Relaxed structures from a DFT study of an O vacancy near the interface of HfO2/SiO2 on Si(001)

They can include metastable forms and reference structures, such as a clean host or a free molecule. Learned potentials proposed many of the starting structures, and made any amorphous part.

A periodic cell (H8Hf66O259Si244, charge +1, net moment 1 μB), relaxed in HSE06:
577
Lattice="10.8885 10.8885 0 -10.8885 10.8885 0 1.0762 -0.3654 37.9438" pbc="T T T"
O -8.055 13.596 0.115
O 2.819 13.617 0.147
O -2.627 8.113 0.242
O -2.607 19.011 0.193
Si 1.746 7.232 0.265
Si 4 14.735 0.292
Si -6.915 14.757 0.264
Si -1.452 20.152 0.263
Si 1.576 1.712 0.408
Si -1.479 9.248 0.381
Si -6.818 9.378 0.428
Si 4.032 9.387 0.382
Si 1.564 12.615 0.418
Si 1.973 17.933 0.382
Si -3.717 6.948 0.543
Si -3.718 17.865 0.483
Si -1.746 3.574 0.624
Si -3.431 12.709 0.595
Si 7.476 12.689 0.586
Si -1.749 14.47 0.62
Si 2.845 5.526 1.526
Si 0.209 19.032 1.547
Si -8.089 10.936 1.621
Si 2.787 10.94 1.62
Si 0.17 8.215 1.697
Si 5.571 8.196 1.696
Si -2.478 10.927 1.748
Si 8.443 10.898 1.709
Si -5.276 13.699 1.657
Si 5.637 13.668 1.664
Si 2.992 16.344 1.724
Si 0.067 2.746 1.836
Si -2.599 5.376 1.837
Si -5.299 8.182 1.758
Si 0.064 13.651 1.847
Si -2.616 16.285 1.798
Si 1.507 4.187 3.005
Si 4.213 6.805 3.013
Si -9.398 9.534 2.995
Si 6.974 9.566 3.019
Si -6.659 12.279 2.971
Si 4.233 12.266 2.975
Si -1.141 17.687 2.994
Si -6.59 6.796 3.136
Si -1.157 6.789 3.058
Si -3.913 9.57 3.063
Si 1.495 9.594 3.062
Si -4.014 15.015 3.148
Si 1.518 15.046 3.064
Si -1.144 1.287 3.182
Si -4.003 4.102 3.171
Si -1.151 12.2 3.199
Si 2.877 2.769 4.338
Si -2.537 19.058 4.349
Si -2.574 2.702 4.433
Si 0.185 5.476 4.446
Si -8.019 8.193 4.385
Si -2.54 8.176 4.396
Si 2.872 8.195 4.375
Si -5.309 10.927 4.385
Si 5.591 10.913 4.373
Si -2.591 13.616 4.431
Si 2.888 13.631 4.372
Si 0.172 16.38 4.434
Si -5.283 5.469 4.542
Si 5.54 5.494 4.464
Si -10.672 10.837 4.486
Si 0.203 10.88 4.529
Si 4.248 9.544 5.75
Si 1.563 1.391 5.759
Si -1.193 4.087 5.77
Si 4.202 4.096 5.773
Si -3.88 6.84 5.815
Si 1.532 6.85 5.772
Si 6.979 6.842 5.756
Si -1.196 9.51 5.803
Si 9.688 9.499 5.777
Si -6.65 9.552 5.757
Si 6.943 12.248 5.77
Si -3.949 12.262 5.771
Si 1.567 12.288 5.802
Si -1.202 14.992 5.765
Si 4.211 14.971 5.798
Si 1.525 17.737 5.773
Si 0.177 2.73 7.124
Si 2.873 5.48 7.124
Si -5.274 8.203 7.136
Si 5.622 8.198 7.125
Si -7.982 10.925 7.141
Si -2.57 10.901 7.111
Si 2.914 10.911 7.149
Si 8.325 10.887 7.103
Si -5.298 13.634 7.116
Si 0.169 13.64 7.133
Si 5.601 13.618 7.128
Si -2.561 16.352 7.13
Si 2.87 16.367 7.126
Si 0.16 19.053 7.149
Si -2.531 5.452 7.157
Si 0.17 8.164 7.156
Si -3.926 4.085 8.485
Si 1.524 4.122 8.476
Si -6.636 6.817 8.481
Si -1.18 6.812 8.526
Si 4.258 6.816 8.477
Si -9.361 9.54 8.476
Si 1.535 9.535 8.487
Si -3.902 9.557 8.494
Si 6.99 9.55 8.489
Si -6.614 12.28 8.504
Si -1.211 12.263 8.467
Si 4.278 12.27 8.512
Si 9.679 12.252 8.462
Si -3.933 14.981 8.477
Si 1.521 15.019 8.486
Si -1.198 17.703 8.511
Si 2.918 2.794 9.822
Si 5.612 5.455 9.847
Si -7.978 8.194 9.84
Si 2.919 8.189 9.845
Si 0.133 10.878 9.813
Si 11.02 10.874 9.814
Si -2.581 13.61 9.838
Si 8.314 13.602 9.84
Si 2.917 13.681 9.821
Si 5.612 16.342 9.845
Si 0.178 5.45 9.873
Si -2.557 8.187 9.864
Si 8.329 8.184 9.865
Si -5.234 10.926 9.855
Si 5.66 10.918 9.857
Si 0.164 16.346 9.868
Si 1.529 1.385 11.052
Si 1.528 12.274 11.055
Si -1.234 4.091 11.179
Si -3.934 6.824 11.201
Si 1.554 6.829 11.204
Si 6.954 6.823 11.205
Si -6.569 9.541 11.18
Si -1.216 9.548 11.248
Si 4.324 9.539 11.185
Si 9.671 9.545 11.249
Si -1.24 14.983 11.18
Si 1.545 17.723 11.199
Si 4.283 4.114 11.255
Si -3.897 12.258 11.271
Si 6.995 12.253 11.272
Si 4.281 15.001 11.253
Si 0.146 2.661 12.412
Si -7.954 10.982 12.382
Si 2.936 10.982 12.382
Si 0.141 13.552 12.412
Si -2.58 5.473 12.552
Si 2.936 5.527 12.59
Si -5.237 8.188 12.616
Si 0.189 8.185 12.56
Si 5.653 8.188 12.621
Si -5.244 13.629 12.642
Si 5.645 13.628 12.638
Si -2.583 16.361 12.559
Si 2.931 16.417 12.583
Si 0.186 19.074 12.565
Si -2.589 10.86 12.679
Si 8.301 10.858 12.683
Si 1.504 4.05 13.685
Si -9.249 9.615 13.727
Si 1.64 9.614 13.726
Si 1.5 14.941 13.684
Si -1.186 6.826 13.907
Si -6.64 12.208 13.905
Si -1.13 12.218 13.907
Si 4.249 12.211 13.906
Si 9.762 12.218 13.906
Si -1.188 17.714 13.913
Si -6.664 6.926 14.031
Si 4.226 6.928 14.036
Si -3.904 15.019 14.009
Si 6.986 15.02 14
Si -3.91 9.487 14.133
Si 6.979 9.487 14.139
Si 2.598 2.529 15.044
Si 0.019 5.19 15.039
Si 2.596 13.42 15.044
Si 0.016 16.076 15.044
Si 0.54 0.198 15.147
Si 0.538 11.086 15.145
Si -2.187 2.979 15.157
Si -7.633 8.784 15.193
Si 3.255 8.787 15.195
Si -5.818 10.41 15.208
Si 5.07 10.413 15.21
Si -2.189 13.864 15.167
Si -5.055 5.773 15.295
Si 5.833 5.776 15.301
Si -2.67 7.853 15.449
Si 8.219 7.854 15.455
O 1.536 1.412 15.586
O -1.076 4.097 15.641
O 1.535 12.301 15.582
O -1.077 14.982 15.646
O -3.852 6.776 15.746
O 7.038 6.776 15.753
H 0.804 5.814 16.126
H 0.802 16.699 16.131
O 3.037 3.341 16.382
O 3.03 14.232 16.383
O 0.303 10.267 16.549
O -2.734 13.094 16.502
O 8.151 13.099 16.489
H -5.542 10.839 16.608
H 5.345 10.843 16.611
O 0.304 21.154 16.551
O 5.115 5.408 16.716
O 2.478 8.67 16.667
O 5.123 16.285 16.712
O 2.478 19.553 16.665
O -1.997 8.099 16.939
O -1.997 18.99 16.945
Si 1.276 9.38 17.514
Si 1.278 20.266 17.514
Si 2.578 3.398 17.929
Si 2.576 14.288 17.932
O -4.427 14.436 17.908
O 6.459 14.423 17.918
O -0.855 5.934 17.984
Si -3.035 13.618 18
Si 7.857 13.613 17.991
O -0.858 16.825 17.99
O 1.06 3.998 18.058
Si 5.304 4.652 18.118
O 1.059 14.891 18.065
Si 5.308 15.535 18.118
Si -1.107 7.522 18.177
O 0.326 8.268 18.202
Si -1.106 18.414 18.183
O 0.327 19.157 18.206
O -1.673 3.495 18.47
O -8.227 12.803 18.541
O 2.658 12.805 18.544
O -1.674 14.386 18.477
O 3.814 4.218 18.616
Si -0.394 4.51 18.623
O 3.815 15.107 18.615
Si -0.395 15.402 18.63
O -8.924 10.272 18.676
O 1.958 10.275 18.678
O 7.491 12.385 18.949
O -3.417 12.406 18.973
O -4.948 5.57 19.293
O 5.933 5.573 19.297
Si -8.821 11.663 19.496
Si 2.062 11.666 19.499
O -1.866 7.76 19.623
O -1.864 18.656 19.629
O 0.568 1.281 19.882
O 0.563 12.173 19.884
O -4.216 10.092 19.986
O 6.682 10.082 19.97
O -0.175 4.739 20.198
Si 7.549 11.441 20.24
O -0.178 15.632 20.205
Si -3.35 11.451 20.257
O 9.138 11.146 20.457
O -1.758 11.155 20.455
Si -4.498 5.195 20.803
O -7.948 11.5 20.843
O 2.933 11.502 20.847
Si -4.504 16.082 20.805
Si -0.485 1.038 21.052
O -3.055 4.547 21.092
Si -0.492 11.93 21.053
O -3.062 15.434 21.092
Si -1.675 7.994 21.217
Si -1.684 18.884 21.225
Hf -4.875 8.803 21.301
Hf 6.01 8.801 21.285
O -5.6 15.054 21.448
O 5.292 15.058 21.445
O -4.503 6.666 21.507
O 6.376 6.663 21.511
O -0.514 8.952 21.611
O 7.08 12.112 21.624
O -0.525 19.837 21.636
O 3.265 5.776 21.683
O -3.806 12.109 21.652
O 3.268 16.667 21.685
Hf -1.161 4.472 21.814
Hf -1.169 15.365 21.819
O -0.838 2.42 21.899
O -6.718 8.247 21.899
O 4.172 8.243 21.921
O -0.846 13.312 21.901
O -3.02 8.56 22.041
O 7.854 8.563 22.04
O -1.551 6.583 22.07
O -1.568 17.47 22.071
O 2.862 3.166 22.18
Si 3.9 4.384 22.205
O 1.574 7.717 22.163
O 2.862 14.061 22.178
Si 3.904 15.275 22.203
O 1.576 18.609 22.166
O 0.18 0.289 22.329
O 0.168 11.18 22.332
Si 3.031 7.199 22.391
Si 3.036 18.095 22.385
O -5.442 10.259 22.597
O 5.433 10.265 22.568
Hf -7.741 11.937 22.751
Hf 3.145 11.943 22.756
O 0.406 4.814 23.148
Hf 0.714 9.253 23.126
O 0.399 15.708 23.149
Hf 0.718 20.139 23.137
Hf -3.294 6.642 23.322
O -8.269 9.982 23.286
O 2.609 9.982 23.279
Hf -3.307 17.523 23.327
Hf -4.289 11.74 23.539
Hf 6.592 11.748 23.508
O -5.991 12.816 23.583
O 4.902 12.834 23.563
O 1.607 1.826 23.722
O 1.601 12.725 23.719
O -4.399 5.019 23.837
O -4.411 15.901 23.849
Hf -0.431 1.553 23.945
O 3.856 4.61 23.86
O -2.014 4.876 23.948
Hf -0.437 12.454 23.941
O 3.862 15.5 23.86
O -2.465 12.886 24.016
O 8.426 12.878 24.001
O -2.024 15.765 23.953
O 3.356 7.217 24.064
O -4.988 7.615 24.057
O 5.89 7.606 24.069
Hf -6.426 9.207 24.142
Hf 4.462 9.201 24.119
O 3.368 18.114 24.059
Hf 1.86 3.836 24.175
Hf 1.858 14.735 24.17
Hf -0.44 6.047 24.714
O 0.591 7.848 24.667
O -0.229 10.634 24.736
O 10.667 10.623 24.735
Hf -0.448 16.936 24.725
O 0.591 18.733 24.675
O -2.141 7.447 24.784
O -2.15 18.336 24.779
O -4.644 10.157 24.925
O 6.239 10.164 24.881
Hf 5.051 5.922 25.011
Hf -3.374 14.506 25.031
Hf 7.526 14.504 25.012
Hf 5.064 16.819 24.999
O -7.15 11.208 25.105
O 3.731 11.233 25.069
O 0.138 3.067 25.26
O 0.135 13.969 25.259
O 1.392 5.497 25.453
O -4.298 12.577 25.535
O 6.59 12.575 25.516
O 1.391 16.384 25.459
Hf -6.336 13.069 25.707
Hf 4.554 13.096 25.691
O 2.733 3.013 25.894
O 2.731 13.912 25.89
O 5.613 14.907 25.945
Hf 2.164 7.328 26.017
O -7.149 8.771 26.047
O 3.713 8.788 26.026
O -5.293 14.901 25.964
Hf 2.178 18.209 26.022
O -4.163 6.284 26.341
O 6.71 6.277 26.347
O 3.76 6.043 26.536
O -2.245 9.773 26.533
O 8.639 9.775 26.514
O 3.781 16.919 26.524
O -1.068 6.012 26.605
O -1.091 16.894 26.604
Hf 6.864 10.664 26.729
Hf -2.555 7.585 26.781
Hf 8.323 7.588 26.773
Hf 10.563 10.429 26.788
Hf -0.336 10.462 26.78
Hf -4.041 10.633 26.784
O 1.493 0.77 26.867
O -2.873 3.758 26.909
O 1.29 9.136 26.886
Hf -7.835 10.462 26.94
Hf 3.047 10.496 26.899
O 1.481 11.682 26.861
O -2.884 14.653 26.929
O 1.315 20.012 26.89
O -0.927 1.456 27.046
O -0.931 12.368 27.049
Hf 0.971 2.707 27.155
Hf 0.965 13.624 27.152
O 4.706 11.817 27.344
O -6.157 11.792 27.369
O 6.525 8.844 27.54
O -4.301 8.807 27.621
Hf -4.352 4.919 27.892
Hf -4.36 15.818 27.911
O -0.889 18.828 28.019
O 1.921 6.896 28.089
O -0.884 7.92 28.063
O 1.967 17.793 28.08
O -0.471 3.917 28.187
O -3.586 12.036 28.184
O 7.283 12.042 28.169
O -0.475 14.817 28.207
O 2.274 3.783 28.325
O 2.268 14.694 28.324
Hf -1.984 13.403 28.389
Hf 8.901 13.385 28.377
Hf 3.388 5.477 28.512
O -5.961 14.59 28.518
O 4.931 14.594 28.479
Hf 3.418 16.376 28.509
O -2.819 6.156 28.553
O -2.849 17.078 28.556
Hf -0.895 5.849 28.724
Hf -0.915 16.759 28.742
O -5.617 6.409 28.875
O 5.227 6.416 28.862
O -8.089 9.71 28.914
O 2.778 9.74 28.872
O -0.237 10.339 28.882
O 10.65 10.331 28.868
Hf 0.858 8.549 28.968
Hf 0.852 19.399 28.988
Hf -5.25 12.781 29.198
Hf 5.62 12.787 29.191
O 0.955 1.864 29.353
Hf 5.806 8.355 29.36
O 0.936 12.769 29.369
O -3.564 14.352 29.421
O 7.322 14.352 29.407
Hf -4.979 8.303 29.471
O 5.43 10.51 29.636
O -5.405 10.448 29.654
O -7.102 12.375 29.909
O 3.751 12.42 29.89
O 0.188 17.821 30.116
Hf 2.397 2.943 30.197
O 0.193 6.958 30.174
Hf 2.372 13.876 30.201
O -1.599 12.746 30.284
O 9.295 12.756 30.264
O 2.863 5.111 30.397
O 7.404 8.257 30.37
O 2.912 16.006 30.389
O -3.352 8.153 30.47
Hf -7.194 10.345 30.532
Hf 3.634 10.405 30.502
Hf 0.023 11.394 30.595
Hf 10.92 11.368 30.583
O -1.279 4.605 30.749
O -1.336 15.53 30.763
O -6.368 8.47 30.943
O 4.44 8.507 30.854
O 0.932 9.336 30.915
O 0.884 20.237 30.896
O 5.867 13.407 31.242
O -4.983 13.342 31.251
Hf -2.93 14.12 31.412
Hf 7.948 14.126 31.394
O 1.982 0.824 31.584
O 1.967 11.748 31.596
O 1.122 3.567 31.701
O 1.074 14.576 31.667
Si 7.729 8.408 31.94
O 3.581 3.382 32.05
Si -0.239 4.394 31.954
Hf 0.396 7.716 32.034
Si -3.044 8.403 32.034
Si -0.295 15.383 31.975
O -3.75 4.927 32.109
O 3.518 14.282 32.066
O -3.818 15.794 32.082
Hf 0.273 18.75 32.15
O 2.472 7.202 32.227
O -1.719 18.704 32.208
O -3.329 9.954 32.347
O -0.927 11.023 32.346
O 9.887 10.977 32.268
O 2.416 18.104 32.269
O -1.542 7.948 32.387
O 7.476 9.936 32.369
Hf 2.605 5.155 32.485
O 0.444 5.721 32.548
Si -6.01 13.452 32.512
Si 4.845 13.501 32.512
Hf 2.514 16.074 32.462
O 7.825 12.59 32.618
O 0.369 16.697 32.621
O 6.496 7.572 32.721
O -7.651 9.827 32.696
O 3.235 9.848 32.651
O -3.032 12.596 32.66
O -4.227 7.574 32.843
Hf 4.165 7.982 32.873
Si 8.429 11.138 32.935
O -6.615 11.988 32.88
O 4.275 12.014 32.872
O 4.74 5.936 32.971
Hf -6.822 7.942 32.991
Si -2.413 11.153 32.965
Si -8.129 11.347 32.981
Si 2.772 11.367 32.98
O 4.8 16.872 32.955
O -1.082 3.573 33.096
Si -4.447 5.934 33.129
Si 6.394 5.919 33.097
O -1.104 14.48 33.087
O -5.432 14.177 33.85
O 5.43 14.209 33.854
O 0.293 19.608 33.934
O 1.928 0.778 34.29
O 1.937 11.64 34.301
O 2.379 5.448 34.432
O 2.47 16.103 34.419
O -3.682 16.733 34.499
O -3.693 5.763 34.565
O 0.852 7.65 34.611
O -2.599 10.964 34.584
O 8.298 10.99 34.559
O 3.478 7.842 34.735
Si -0.895 14.321 34.748
Si -0.881 3.447 34.756
O 3.428 18.51 34.841
O 0.642 2.888 35.091
O 0.626 13.748 35.077
Si 2.256 6.87 35.176
O -1.624 18.346 35.247
O 3.476 2.543 35.303
O -1.204 4.941 35.294
O -1.718 7.47 35.34
Si -0.435 8.47 35.298
O -2.097 13.404 35.273
O 3.485 13.395 35.322
O 8.796 13.432 35.281
O -1.244 15.796 35.291
Si 1.959 1.931 35.438
Si 1.959 12.815 35.441
Si -5.781 13.669 35.375
Si 5.107 13.679 35.379
Si -0.133 19.025 35.368
Si -2.417 6.015 35.536
O -4.689 12.454 35.533
O 6.21 12.47 35.505
Si -2.393 16.944 35.48
Si 2.45 17.346 35.451
Si -3.075 12.142 35.584
Si 7.821 12.157 35.568
O 0.941 17.871 35.712
O -5.487 14.691 36.605
O 5.41 14.674 36.632
O -0.09 20.097 36.613
O 0.006 9.108 36.734
O 2.1 6.58 36.762
O 1.87 1.227 36.888
O 1.857 12.121 36.898
O 2.847 16.777 36.917
O -3.019 5.926 37.032
O -3.035 16.876 36.965
H 5.738 9.624 37.121
O -2.745 11.685 37.083
O 8.137 11.698 37.069
H -0.211 3.643 37.232
H -5.092 9.581 37.16
H -0.204 14.506 37.222
O 4.013 7.907 37.819
O -6.832 7.889 37.897
